Relaxed surfaces of MnGeTe3 (C2/m)

Miller indices refer to the conventional cell with roughly a = 7.0 Å, b = 12.0 Å, c = 7.4 Å, beta = 108.3°. A slab's termination, or an adsorbate's site, needn't be the most stable one. Unless it was free, the lattice is the bulk crystal's, which may come from another functional.

A (001) slab (4 Ge, 4 Mn and 12 Te atoms, net moment 16 μB), relaxed in r2SCAN:
20
Lattice="6.9353 0 0 3.4719 6.0037 0 0 0 25.1636" pbc="T T F"
Te 3.27 1.998 7.145
Te 7.041 4.173 7.145
Te 3.579 5.819 7.144
Ge 5.785 1.994 7.744
Mn 2.32 3.995 8.932
Mn 5.787 5.995 8.932
Ge 5.787 1.991 10.148
Te 1.372 1.991 10.732
Te 4.531 4.168 10.749
Te 7.997 5.813 10.732
Te 2.375 0.252 14.432
Te 5.841 1.897 14.415
Te 9 4.074 14.432
Ge 4.585 4.074 15.016
Mn 4.585 0.07 16.232
Mn 8.052 2.07 16.232
Ge 4.587 4.071 17.42
Te 6.793 0.246 18.02
Te 3.331 1.892 18.019
Te 7.102 4.067 18.019
